Relaxed surfaces of Se3In2 (R3m)

Miller indices refer to the conventional cell with roughly a = 4.1 Å, c = 29.1 Å. A slab's termination, or an adsorbate's site, needn't be the most stable one. Unless it was free, the lattice is the bulk crystal's, which may come from another functional.

A (0001) slab (4 In and 6 Se atoms), relaxed in r2SCAN with the first 4 atoms held:
10
Lattice="4.0592 0 0 -2.0296 3.5154 0 0 0 30.9788" pbc="T T F"
In 2.03 1.172 12.553
Se 0 0 13.883
Se 0 2.344 17.096
In 2.03 1.172 18.297
Se 0 0 7.141
In 0 2.344 8.364
Se 0 2.344 10.882
Se 2.03 1.172 20.816
In 0 0 22.497
Se 0 2.344 23.802

A (11-20) slab (12 In and 18 Se atoms), relaxed in r2SCAN with the first 10 atoms held:
30
Lattice="7.0307 0 0 2.3436 9.926 0 0 0 24.488" pbc="T T F"
Se 7.031 0.208 11.229
In 2.344 1.409 11.229
Se 2.344 3.945 11.229
In 4.687 5.59 11.229
Se 7.031 6.921 11.229
Se 3.515 0.208 13.259
In 5.859 1.409 13.259
Se 5.859 3.945 13.259
In 8.203 5.59 13.259
Se 3.515 6.921 13.259
Se 3.469 3.651 5.967
Se 7.1 0.836 6.842
Se 7.193 6.077 6.897
In 2.272 1.96 7.328
In 4.964 5.022 7.552
Se 3.445 0.338 9.069
In 5.918 1.226 9.054
Se 3.588 6.755 9.059
In 8.192 5.673 9.224
Se 5.973 3.725 9.609
Se 2.458 3.725 14.879
In 4.677 5.673 15.264
Se 6.961 0.338 15.419
In 2.402 1.226 15.434
Se 7.103 6.755 15.429
In 1.449 5.022 16.936
In 5.787 1.96 17.16
Se 3.584 0.836 17.646
Se 3.677 6.077 17.591
Se 6.984 3.651 18.521

A (10-17) slab (24 In and 36 Se atoms), relaxed in r2SCAN with the first 26 atoms held:
60
Lattice="8.1184 0 0 -2.0296 12.8766 0 0 0 30.599" pbc="T T F"
Se 0 6.319 12.452
Se 4.059 6.319 12.452
In 2.03 7.991 12.59
In 6.089 7.991 12.59
In 0 1.324 13.539
In 4.059 1.324 13.539
Se 2.03 3.095 13.595
Se 6.089 3.095 13.595
Se 0 12.186 13.684
Se 4.059 12.186 13.684
Se 2.03 8.558 15.161
Se 6.089 8.558 15.161
In 0 10.231 15.3
In 4.059 10.231 15.3
In 2.03 3.563 16.249
In 6.089 3.563 16.249
Se 0 5.335 16.305
Se 4.059 5.335 16.305
Se 0 1.548 16.394
Se 4.059 1.548 16.394
Se 0 10.797 17.871
Se 4.059 10.797 17.871
In 2.03 12.47 18.009
In 6.089 12.47 18.009
In 0 5.802 18.959
In 4.059 5.802 18.959
In 0.006 2.35 8.15
Se 4.063 7.746 8.149
Se -0.004 7.767 8.118
Se -0.006 11.383 8.16
Se 4.061 11.362 8.156
In 2.027 9.543 8.556
In 6.09 9.551 8.581
Se 1.988 4.193 9.541
Se 6.132 4.194 9.539
In 4.06 5.703 9.766
In 0.001 5.79 9.81
Se -0.004 0.903 10.831
Se 4.062 0.936 10.842
In 0.032 12.064 10.755
In 4.025 12.05 10.762
Se 2.024 10.07 11.16
Se 6.092 10.091 11.177
Se 2.02 7.628 18.978
Se 6.122 7.56 18.978
Se 1.985 3.818 19.13
Se 6.098 3.809 19.121
Se 0.007 0.165 20.575
Se 4.063 0.244 20.555
In 1.975 1.888 20.848
In 6.143 1.878 20.828
In 2.475 8.372 21.451
In 5.878 7.639 21.597
Se 3.759 5.941 21.811
Se 4.533 9.751 22.051
Se -0.293 6.293 22.554
In 4.055 3.699 23.036
Se 0.479 8.525 23.001
Se 6.409 2.889 23.176
Se 1.922 2.45 23.348

A (1 0 -1 10) slab (12 In and 18 Se atoms), relaxed in r2SCAN with the first 14 atoms held:
30
Lattice="4.0592 0 0 0 15.3569 0 0 0 28.5508" pbc="T T F"
Se 0 9.838 11.714
In 2.03 8.084 11.972
In 2.03 1.805 12.133
Se 0 0.134 12.292
Se 0 6.126 12.47
Se 2.03 12.52 13.987
In 0 10.766 14.244
In 0 4.487 14.405
Se 2.03 2.817 14.564
Se 2.03 8.809 14.742
Se 0 15.203 16.259
In 2.03 13.449 16.516
In 2.03 7.17 16.677
Se 0 5.499 16.836
Se 0 4.268 7.162
Se 0 0.738 7.871
In 2.03 2.558 7.971
Se 2.03 7.242 9.4
In 0 5.508 9.492
In 0 14.308 9.772
Se 2.03 12.796 9.947
Se 2.03 3.65 10.403
Se 0 11.635 17.339
In 0 1.143 18.542
Se 2.03 2.703 18.838
In 0 9.751 19.046
Se 2.03 8.113 19.191
Se 2.03 14.914 19.92
In 2.03 12.542 20.559
Se 0 11.033 21.389
